Relaxed surfaces of GeFe3 (Fm-3m)

Miller indices refer to the conventional cell with roughly a = 5.8 Å. A slab's termination, or an adsorbate's site, needn't be the most stable one. Unless it was free, the lattice is the bulk crystal's, which may come from another functional.

A (110) slab (18 Fe and 6 Ge atoms, net moment 46.1 μB), relaxed in r2SCAN:
24
Lattice="4.0682 0 0 0 5.7533 0 0 0 24.3105" pbc="T T F"
Ge 0 0 6.944
Fe 2.034 1.468 7
Fe 2.034 4.285 7
Fe 0 2.877 7.209
Fe 2.034 0 9.096
Fe 0 1.416 9.092
Ge 2.034 2.877 9.124
Fe 0 4.337 9.092
Ge 0 0 11.131
Fe 2.034 1.435 11.148
Fe 0 2.877 11.131
Fe 2.034 4.318 11.148
Fe 2.034 0 13.179
Fe 0 1.441 13.162
Ge 2.034 2.877 13.179
Fe 0 4.312 13.162
Ge 0 0 15.186
Fe 2.034 1.46 15.218
Fe 0 2.877 15.215
Fe 2.034 4.293 15.218
Fe 2.034 0 17.102
Fe 0 1.408 17.31
Fe 0 4.345 17.31
Ge 2.034 2.877 17.367

A (111) slab (24 Fe and 8 Ge atoms, net moment 61 μB), relaxed in r2SCAN with the first 10 atoms held:
32
Lattice="4.0682 0 0 0 7.0463 0 0 0 27.4266" pbc="T T F"
Fe 2.034 1.174 12.052
Fe 0 4.698 12.052
Fe 0 0 12.883
Fe 2.034 3.523 12.883
Fe 0 2.349 13.713
Fe 2.034 5.872 13.713
Ge 2.034 1.174 14.544
Ge 0 4.698 14.544
Fe 0 0 15.374
Fe 2.034 3.523 15.374
Fe 0 4.699 7.333
Ge 2.034 3.334 7.685
Ge 0 0.065 7.908
Fe 0 2.402 8.617
Fe 2.034 5.736 8.614
Fe 2.034 1.137 9.426
Fe 0 4.699 9.689
Fe 2.034 3.489 10.308
Fe 0 0.022 10.389
Ge 0 2.352 11.19
Ge 2.034 5.867 11.19
Fe 2.034 5.871 16.139
Fe 0 2.346 16.231
Fe 2.034 1.108 17.07
Fe 0 4.765 17.069
Ge 2.034 3.452 17.734
Ge 0 0.072 18.113
Fe 2.034 5.766 18.593
Fe 0 2.469 18.869
Fe 2.034 1.089 19.435
Fe 0 4.847 19.496
Fe 2.034 3.565 20.189

A (311) slab (36 Fe and 12 Ge atoms, net moment 94.2 μB), relaxed in r2SCAN:
48
Lattice="7.0463 0 0 2.3488 7.79 0 0 0 24.5481" pbc="T T F"
Ge 7.042 0.054 7.232
Ge 4.118 3.041 7.516
Fe 4.74 0.708 7.637
Fe 6.073 4.554 7.688
Fe 3.448 5.474 7.846
Fe 2.184 1.342 7.91
Fe 8.108 6.002 8.346
Fe 6.447 2.287 8.513
Ge 5.769 6.77 8.75
Fe 2.256 3.598 9.043
Fe 3.522 7.415 9.286
Fe 5.923 0.235 9.768
Fe 3.766 1.482 9.778
Fe 7.138 4.291 9.818
Fe 4.685 4.496 9.755
Ge 1.183 1.813 10.455
Ge 2.367 5.612 10.527
Fe 5.822 2.489 10.941
Fe 7.04 6.373 10.99
Fe 4.717 7.055 11.37
Fe 3.445 3.233 11.476
Fe 8.203 3.9 11.934
Fe 2.381 7.773 11.853
Ge 4.714 0.689 12.262
Ge 5.856 4.623 12.286
Fe 2.367 1.411 12.614
Fe 3.491 5.328 12.695
Fe 7.124 2.078 13.072
Fe 8.201 6.046 13.178
Fe 4.748 2.822 13.607
Fe 5.879 6.729 13.558
Ge 3.505 7.49 14.021
Ge 2.34 3.499 14.093
Fe 3.431 1.02 14.73
Fe 5.884 0.815 14.793
Fe 6.803 3.83 14.77
Fe 4.647 5.076 14.78
Fe 2.35 5.686 15.262
Fe 1.267 1.713 15.505
Ge 7.149 6.331 15.798
Fe 4.122 3.024 16.035
Fe 4.81 7.099 16.202
Fe 1.339 3.97 16.638
Fe 2.424 7.627 16.702
Fe 4.497 0.757 16.86
Fe 5.83 4.604 16.911
Ge 6.452 2.271 17.032
Ge 3.528 5.257 17.316
